Relaxed structures: amorphous Zn69W20In6Ga5 oxide

A learned potential made each cell by melting and quenching, and DFT then relaxed it at 0 K.

A cell of the glass, with its volume free (Ga2In2O58W8Zn28), relaxed in r2SCAN+rVV10:
98
Lattice="10.9878 0 0 0 10.9878 0 0 0 10.9878" pbc="T T T"
O 0.588 1.952 0.079
O 2.012 4.279 0.081
Zn 6.28 4.855 0.056
O 8.921 3.31 0.196
Zn 1.492 9.01 0.213
O 9.461 0.117 0.385
O 7.55 9.112 0.355
O 10.728 5.606 0.673
W 5.282 1.661 0.868
W 4.252 7.228 1.061
Zn 7.299 7.308 1.083
O 2.379 7.475 1.114
In 10.98 3.599 1.324
Zn 0.136 0.498 1.407
O 4.47 3.051 1.65
Zn 3.007 4.285 1.666
Zn 10.505 7.2 1.782
O 1.452 10.126 1.802
In 7.803 10.851 1.788
O 4.973 0.143 1.906
O 6.935 1.763 2.046
Zn 7.927 3.326 2.024
O 6.816 4.967 2.045
O 5.627 7.584 2.185
Zn 3.122 10.881 2.25
O 8.678 7.318 2.425
O 3.761 5.806 2.59
O 0.242 1.943 2.814
O 9.387 4.14 3.012
O 1.42 4.157 2.99
O 9.689 10.716 3.053
O 2.817 1.543 3.204
Zn 5.373 4.886 3.314
Zn 8.211 5.662 3.308
Zn 1.836 8.685 3.295
O 0.428 7.535 3.408
O 7.147 9.97 3.52
O 3.379 9.626 3.847
Zn 7.813 8.274 3.883
W 1.548 2.53 4.014
Zn 5.345 10.113 4.037
O 5.579 3.257 4.335
Zn 2.853 5.673 4.338
Zn 10.101 4.073 4.739
O 2.96 3.739 4.803
O 7.216 6.626 4.778
W 9.887 10.279 4.775
O 4.76 5.795 5.132
O 9.408 8.583 5.14
O 4.834 0.675 5.2
O 0.644 10.334 5.212
Zn 10.968 7.109 5.251
W 4.378 2.454 5.391
O 0.21 2.633 5.361
Zn 3.008 10.681 5.416
O 2.053 6.917 5.539
O 5.567 8.694 5.554
O 2.412 1.581 5.659
O 8.946 0.272 5.911
O 10.241 5.476 5.927
W 5.816 7.003 5.977
O 4.836 2.876 6.983
Zn 1.02 1.926 7.11
O 0.642 7.995 7.19
O 4.098 7.122 7.313
Zn 0.885 9.87 7.292
O 2.84 10.225 7.308
W 2.336 6.835 7.412
O 6.733 6.741 7.494
Zn 10.753 4.777 7.624
O 2.017 5.129 7.555
Zn 9.059 10.892 7.853
O 0.04 0.37 8.016
O 2.717 1.719 8.497
O 0.33 3.187 8.467
Zn 8.075 7.099 8.743
O 8.65 1.534 8.785
O 9.775 6.032 8.806
O 8.994 9.051 8.752
O 5.121 10.537 8.765
W 3.411 0.073 8.891
Zn 10.766 7.7 8.967
O 1.83 7.229 9.245
Zn 10.458 1.68 9.512
Zn 1.879 2.932 9.764
O 2.337 10.139 9.945
Ga 7.761 2.061 10.236
Zn 5.998 9.808 10.331
Zn 9.219 5.165 10.472
O 7.553 6.23 10.475
O 4.06 1.136 10.602
O 6.199 3.013 10.622
Ga 9.213 9.474 10.561
Zn 1.463 6.059 10.738
O 6.724 0.581 10.856
O 10.649 8.338 10.939
O 4.613 5.86 10.974
O 4.586 8.627 10.971

A cell of the glass, with its volume free (Ga2In2O57W8Zn27), relaxed in r2SCAN+rVV10:
96
Lattice="10.6767 0 0 0 10.6767 0 0 0 10.6767" pbc="T T T"
W 6.25 1.748 0.042
Zn 2.879 1.587 0.051
Ga 1.17 3.738 0.648
Zn 1.633 6.765 0.581
W 9.8 8.672 0.645
O 4.618 2.012 0.673
O 7.095 3.274 0.738
O 1.123 1.854 0.912
O 4.832 5.567 0.861
O 1.082 8.671 0.87
O 9.707 10.417 1.04
O 6.924 0.598 1.216
Zn 8.783 3.799 1.412
O 1.644 5.184 1.559
O 3.266 7.59 1.965
Zn 8.475 0.74 2.308
O 9.516 7.927 2.291
Zn 2.22 9.231 2.354
O 9.592 2.376 2.504
O 9.008 5.387 2.471
W 4.481 6.354 2.5
O 3.584 0.083 2.552
In 0.795 1.457 3.015
O 5.769 7.387 3.083
O 5.793 4.581 3.2
Zn 1.679 5.094 3.485
O 0.922 10.14 3.456
O 1.767 3.18 3.603
W 9.509 6.515 3.732
O 0.71 6.76 3.831
O 3.531 5.64 3.867
O 8.208 10.375 3.862
O 5.203 1.855 4.016
W 4.127 0.038 4.264
O 7.675 2.723 4.333
Zn 9.594 3.17 4.388
W 6.035 3.451 4.514
O 8.104 7.199 4.57
O 3.246 9.123 4.625
Zn 9.922 10.128 4.607
Zn 6.442 8.144 4.791
Zn 1.373 8.324 4.946
O 5.732 10.031 4.874
O 10.235 1.466 5.049
O 9.695 5.021 4.95
Zn 7.371 0.775 5.097
Zn 2.886 3.006 5.126
O 3.142 1.03 5.403
O 10.241 8.566 5.593
O 4.608 3.579 5.853
O 6.818 4.633 5.9
O 5.288 7.341 6.11
O 1.475 3.314 6.441
Zn 8.579 5.236 6.538
Zn 3.765 8.355 6.49
Zn 0.387 1.536 6.717
O 6.784 1.5 6.771
O 1.94 7.835 6.788
In 5.162 5.493 6.928
O 1.2 10.541 7.192
Zn 0.04 8.841 7.391
Zn 6.177 10.372 7.436
Zn 5.182 2.438 7.55
O 4.289 9.923 7.504
Ga 2.839 0.356 7.743
O 3.264 4.928 7.756
O 7.538 9.135 7.803
O 9.231 6.58 7.918
O 3.343 2.136 7.973
Zn 1.962 6.471 8.023
O 8.981 4.039 8.079
Zn 7.905 2.486 8.163
W 1.973 3.583 8.211
O 0.655 2.26 8.597
O 0.785 5.021 8.617
O 5.79 6.081 8.804
O 6.18 3.112 9.067
Zn 6.883 7.771 9.055
Zn 8.559 10.106 9.072
O 5.849 0.582 9.318
W 9.537 5.47 9.334
O 10.436 9.23 9.299
O 8.521 1.271 9.569
O 2.564 7.347 9.641
Zn 1.675 9.141 9.698
Zn 4.591 9.8 9.736
O 2.85 10.647 9.683
Zn 4.376 6.855 9.998
O 2.513 3.481 10.05
Zn 10.25 1.751 10.216
Zn 6.232 4.743 10.239
O 8.023 5.573 10.25
O 5.485 8.349 10.314
O 10.389 6.731 10.445
O 8.246 8.453 10.461
O 10.116 3.878 10.603

A cell of the glass, with its volume free (Ga2In2O57W8Zn27), relaxed in r2SCAN+rVV10:
96
Lattice="10.5466 0 0 0 10.5466 0 0 0 10.5466" pbc="T T T"
O 2.95 0.429 0.004
W 4.296 7.099 0.025
O 5.743 5.771 0.122
Zn 9.323 0.621 0.183
O 2.246 2.923 0.329
O 4.707 2.822 0.523
O 0.138 9.941 0.513
Zn 9.999 8.129 0.555
Zn 1.275 5.893 0.666
O 3.282 8.453 0.745
Zn 8.838 4.789 0.831
Zn 0.444 2.658 0.89
O 7.332 3.463 0.874
O 3.272 5.778 0.883
O 5.612 10.419 1.196
O 0.087 4.479 1.478
O 8.207 0.482 1.802
In 3.573 10.231 1.887
Zn 3.358 3.119 1.998
O 0.336 7.089 1.99
O 7.998 5.391 2.584
W 6.827 10.281 2.628
O 0.516 2.097 2.748
W 6.969 3.404 2.67
O 7.345 8.564 2.679
Zn 3.98 5.589 2.825
O 6.075 1.826 2.921
O 4.974 7.144 2.919
O 3.092 1.46 3.008
O 1.725 9.906 3.091
Zn 0.738 4.05 3.238
O 5.613 4.411 3.249
Zn 9.604 6.226 3.241
Zn 6.776 6.682 3.309
O 2.662 4.389 3.388
Zn 1.063 8.113 3.418
O 4.881 9.954 3.593
O 8.374 2.988 3.719
W 1.158 0.916 3.957
Zn 4.559 1.275 4.279
O 9.842 7.913 4.32
Zn 4.285 8.239 4.309
O 7.311 0.124 4.41
O 10.038 0.544 4.626
Zn 8.827 9.471 4.618
O 0.124 5.186 4.664
O 2.42 7.507 4.692
Zn 2.106 5.6 5.072
Zn 8.271 1.756 5.194
O 1.773 1.94 5.288
O 7.378 6.281 5.285
O 1.637 10 5.732
O 4.787 1.84 6.013
Zn 9.647 7.168 6.051
Zn 10.036 4.262 6.191
O 8.005 3.728 6.293
O 5.358 4.763 6.287
O 4.15 8.301 6.312
O 8.505 8.818 6.482
Zn 3.872 3.357 6.613
O 2.447 4.598 6.609
W 2.303 8.596 6.617
W 6.985 5.222 6.704
O 7.839 1.023 6.931
Zn 0.914 1.133 6.976
O 1.014 7.394 6.988
Zn 5.795 0.77 7.126
O 10.246 2.702 7.246
O 9.35 5.818 7.365
Zn 5.465 8.007 7.651
O 6.373 9.65 7.922
O 10.182 10.483 7.92
O 6.672 6.581 7.967
W 8.488 9.865 7.978
O 2.508 9.362 8.205
O 2.229 1.925 8.326
In 8.372 2.517 8.366
Zn 2.795 5.241 8.369
O 6.984 4.024 8.634
Zn 0.738 3.22 8.819
O 4.094 3.763 8.797
Ga 10.361 6.362 8.838
O 3.763 6.905 8.865
O 4.98 1.191 8.974
O 1.07 5.018 9.264
O 8.571 8.637 9.282
O 7.862 0.626 9.427
W 3.475 1.988 9.698
Zn 7.3 6.958 9.799
O 0.87 7.526 9.816
Zn 6.077 10.278 9.873
O 9.81 2.448 9.972
Ga 5.673 4.033 9.964
Zn 1.624 9.385 9.96
O 5.774 8.215 10.236
O 9.028 6.301 10.254

A cell of the glass, with its volume free (Ga2In4O61W8Zn28), relaxed in r2SCAN+rVV10:
103
Lattice="11.0597 0 0 0 11.0597 0 0 0 11.0597" pbc="T T T"
Zn 5.233 1.556 0.178
O 1.344 10.748 0.167
O 7.212 0.937 0.396
O 3.474 5.384 0.521
Ga 1.216 1.486 0.625
O 3.424 8.559 0.566
O 7.632 8.817 0.64
Zn 1.204 8.873 0.93
Zn 6.318 10.257 0.993
O 10.508 1.785 1.13
O 8.457 3.644 1.122
O 1.057 4.293 1.345
O 1.282 6.964 1.407
O 10.36 9.18 1.418
Zn 4.993 4.376 1.477
Zn 8.511 1.649 1.576
Zn 10.338 3.716 1.701
O 4.297 1.505 1.871
Zn 7.757 5.287 1.922
W 8.867 8.378 1.867
W 2.121 5.573 2.05
O 9.117 6.603 1.978
Ga 3.811 8.522 2.447
O 1.677 1.817 2.463
O 5.326 9.63 2.47
O 2.108 9.331 2.625
O 3.513 3.971 2.776
O 3.737 6.682 2.8
O 6.201 4.887 2.862
Zn 10.817 1.361 3.09
W 3.335 2.133 3.286
O 8.728 1.032 3.38
O 8.289 8.976 3.442
O 10.343 3.252 3.764
O 1.461 5.51 3.752
O 2.94 0.308 4.023
O 0.111 10.759 3.958
In 5.012 10.717 4.197
In 4.992 5.703 4.272
O 4.874 1.838 4.396
W 1.633 9.893 4.355
O 3.666 9.007 4.551
Zn 0.818 3.86 4.736
Zn 8.799 10.656 4.69
Zn 8.898 2.409 4.768
O 0.86 8.255 4.826
O 2.486 2.873 4.938
O 5.992 7.24 5.303
Zn 7.363 8.49 5.325
O 6.748 10.508 5.274
Zn 1.596 6.513 5.474
O 3.576 5.907 5.824
O 9.035 9.182 6.012
O 9.731 1.011 6.067
O 7.425 2.371 6.091
Zn 4.011 2.636 6.122
O 1.809 10.358 6.129
In 4.188 7.903 6.236
O 5.454 4.078 6.326
O 0.604 4.98 6.338
O 8.202 5.057 6.349
Zn 10.971 8.957 6.505
Zn 6.304 0.627 6.749
W 7.12 3.868 7.076
O 2.16 7.802 7.094
Zn 3.352 10.635 7.162
O 4.499 1.213 7.295
O 4.889 9.456 7.314
Zn 10.006 5.429 7.377
O 9.792 3.262 7.481
Zn 4.211 5.27 7.647
O 10.835 7.317 7.637
W 10.401 1.584 7.672
O 1.115 1.973 7.743
Zn 1.469 3.998 7.757
Zn 8.786 9.737 7.868
O 10.627 10.444 7.949
O 6.201 5.556 8.222
O 3.295 3.65 8.299
O 7.303 10.999 8.309
W 1.36 7.044 8.63
O 7.751 8.3 8.739
Zn 2.998 1.646 8.773
O 7.269 3.111 8.775
O 8.771 5.844 8.89
O 3.193 6.459 8.907
O 2.659 10.782 8.938
O 0.809 5.372 9.09
In 5.926 9.56 9.059
O 9.717 1.357 9.334
W 7.215 6.603 9.362
Zn 0.811 10.32 9.364
Zn 7.84 1.202 9.653
O 5.615 7.649 9.837
O 1.109 8.302 9.895
Zn 3.335 3.955 10.285
O 5.104 10.784 10.545
O 2.46 2.257 10.582
Zn 7.254 3.803 10.631
Zn 3.967 7.043 10.629
Zn 3.246 10.256 10.72
O 5.331 3.421 10.9
O 7.108 5.809 11.012

A cell of the glass, with its volume free (Ga2In2O58W8Zn28), relaxed in r2SCAN+rVV10:
98
Lattice="10.8047 0 0 0 10.8047 0 0 0 10.8047" pbc="T T T"
Zn 4.586 0.006 0.009
O 10.469 9.939 0.006
Zn 3.258 2.799 0.333
W 8.707 9.883 0.406
O 4.854 8.919 0.473
O 0.116 2.006 0.818
O 9.882 4.787 0.842
O 6.91 6.126 0.79
O 8.501 8.016 0.814
O 5.617 1.393 0.901
Zn 1.326 0.42 0.978
Zn 5.328 5.004 0.986
O 8.041 2.649 1.06
Zn 2.365 6.137 1.068
W 0.369 3.756 1.488
O 1.89 7.906 1.945
O 4.121 6.129 2.037
O 8.358 10.581 1.99
W 6.686 2.22 2.114
In 4.015 8.359 2.246
O 2.964 10.299 2.196
O 3.088 2.647 2.285
O 1.499 4.968 2.334
Zn 8.208 6.513 2.254
O 5.851 3.763 2.431
O 0.284 10.545 2.632
Ga 3.697 1.011 2.986
Zn 3.412 4.436 3.051
W 0.944 8.929 3.145
O 10.699 3.041 3.175
O 5.521 0.979 3.338
O 7.241 7.818 3.5
O 10.305 7.963 3.458
O 8.736 5.369 3.617
Zn 9.237 0.244 3.718
O 7.832 2.047 3.707
Zn 9.039 3.614 4.268
O 4.477 8.229 4.264
Zn 0.871 1.93 4.38
O 2.639 1.042 4.523
O 1.739 9.037 4.712
O 3.132 5.131 4.794
Zn 9.703 6.472 4.785
W 6.068 7.537 4.796
O 0.321 5.088 5.094
O 5.965 5.79 5.069
O 8.011 10.432 5.068
O 10.595 0.579 5.249
In 6.469 1.044 5.2
O 4.774 2.837 5.44
O 1.937 3.018 5.745
W 1.802 4.991 6.033
O 4.684 0.369 6.063
W 3.416 1.814 6.143
O 9.23 3.087 6.16
Zn 1.067 10.195 6.196
Zn 5.062 4.595 6.257
O 6.51 8.316 6.33
Zn 9.058 1.001 6.436
O 9.455 7.421 6.385
Zn 8.407 9.014 6.354
O 1.477 6.81 6.568
O 7.164 1.602 7.105
Zn 3.193 7.402 7.142
O 2.393 0.452 7.156
O 3.593 5.502 7.256
Zn 7.745 3.474 7.484
Zn 10.494 3.084 7.649
Ga 0.018 7.467 7.616
O 1.169 4.315 7.718
O 0.66 9.16 7.771
O 8.805 10.284 7.757
Zn 4.276 10.41 7.771
O 3.514 2.54 7.871
O 6.011 4.141 7.922
O 3.742 8.736 8.207
Zn 7.183 0.204 8.557
O 0.078 1.514 8.766
Zn 1.995 1.47 8.846
Zn 10.466 10.428 8.752
Zn 5.324 2.537 8.857
O 9.052 3.599 9.001
Zn 4.506 5.192 8.967
O 5.341 0.585 9.065
O 8.2 6.605 9.075
O 0.085 6.52 9.183
Zn 1.578 5.281 9.313
O 5.555 6.896 9.37
Zn 9.54 5.287 9.685
Zn 3.876 7.998 9.913
O 7.284 9.189 9.934
O 2.982 6.322 10.087
O 8.29 0.572 10.207
W 7.083 7.337 10.189
Zn 9.4 2.196 10.311
O 4.693 3.831 10.359
O 2.771 0.939 10.546
O 1.596 3.911 10.793

A cell of the glass, with its volume free (Ga2In2O58W8Zn28), relaxed in r2SCAN+rVV10:
98
Lattice="10.9362 0 0 0 10.9362 0 0 0 10.9362" pbc="T T T"
Zn 2.589 2.015 0.291
O 0.952 3.052 0.316
Zn 7.767 5.213 0.328
O 3.843 3.598 0.543
O 1.557 5.894 0.482
In 9.249 8.101 0.581
W 0.296 4.657 0.658
O 9.13 10.194 0.686
O 3.487 0.428 0.83
O 6.065 4.262 0.849
Zn 5.791 7.837 0.846
O 7.591 7.024 0.938
Ga 2.339 9.913 0.968
O 0.778 10.821 1.26
O 7.067 1.093 1.464
O 8.421 3.762 1.534
O 4.753 6.434 1.818
Zn 2.832 6.676 1.846
Zn 5.024 0.481 2.019
O 5.708 9.492 2.031
O 2.697 8.677 2.246
O 9.868 1.466 2.293
W 8.257 2.191 2.32
O 10.687 4.703 2.332
O 10.345 8.401 2.331
W 4.888 4.046 2.386
Ga 10.277 10.443 2.41
O 5.071 2.328 2.716
O 3.232 4.389 3.012
Zn 4.255 8.966 3.323
Zn 7.078 9.828 3.289
O 1.722 6.552 3.431
Zn 5.981 6.658 3.5
O 6.013 4.738 3.591
Zn 1.098 8.332 3.637
O 8.907 10.283 3.732
Zn 2.211 0.267 3.807
Zn 10.923 5.73 3.879
Zn 9.151 8.193 3.922
O 4.042 10.847 3.903
O 7.788 2.296 4.029
O 1.87 2.172 4.067
O 7.278 7.909 4.149
O 0.653 10.188 4.095
Zn 2.647 5.312 4.548
O 4.595 7.561 4.601
O 10.423 7.217 4.892
O 0.761 4.431 5.201
O 6.733 10.577 5.154
O 10.31 1.944 5.267
In 8.5 0.753 5.383
W 0.977 2.651 5.51
Zn 4.911 0.007 5.615
O 2.53 8.788 5.697
Zn 6.795 8.687 5.879
Zn 0.723 9.965 6.129
O 3.116 5.975 6.212
W 3.822 7.748 6.352
O 1.567 0.866 6.464
Zn 10.609 6.755 6.729
O 5.008 9.256 6.801
O 2.326 3.129 6.86
O 4.642 1.43 6.985
O 9.649 10.852 7.047
O 5.569 6.721 7.055
O 8.032 1.816 7.2
O 9.054 5.708 7.311
O 0.284 8.546 7.306
Zn 7.366 6.34 7.375
O 7.747 8.393 7.553
W 2.956 1.35 7.722
Zn 2.367 4.937 7.717
O 10.588 3 7.822
Zn 9.481 9.056 7.991
Zn 6.414 1.366 8.094
O 3.176 7.656 8.142
O 0.803 5.884 8.25
W 9.683 1.495 8.269
O 3.052 10.624 8.299
Zn 10.125 4.785 8.548
Zn 6.301 9.164 8.571
Zn 4.903 6.64 8.884
Zn 1.099 7.73 8.984
O 0.1 0.57 9.064
O 3.842 4.931 9.052
O 2.826 2.198 9.261
O 6.567 10.849 9.308
O 5.63 2.589 9.386
Zn 3.586 9.166 9.416
O 6.425 5.283 9.614
O 10.21 8.426 9.748
O 8.751 1.764 9.76
O 5.207 8.245 9.955
W 5.07 4.066 10.109
O 1.916 9.003 10.349
Zn 0.013 10.207 10.443
O 9.799 5.084 10.508
Zn 7.75 0.236 10.724
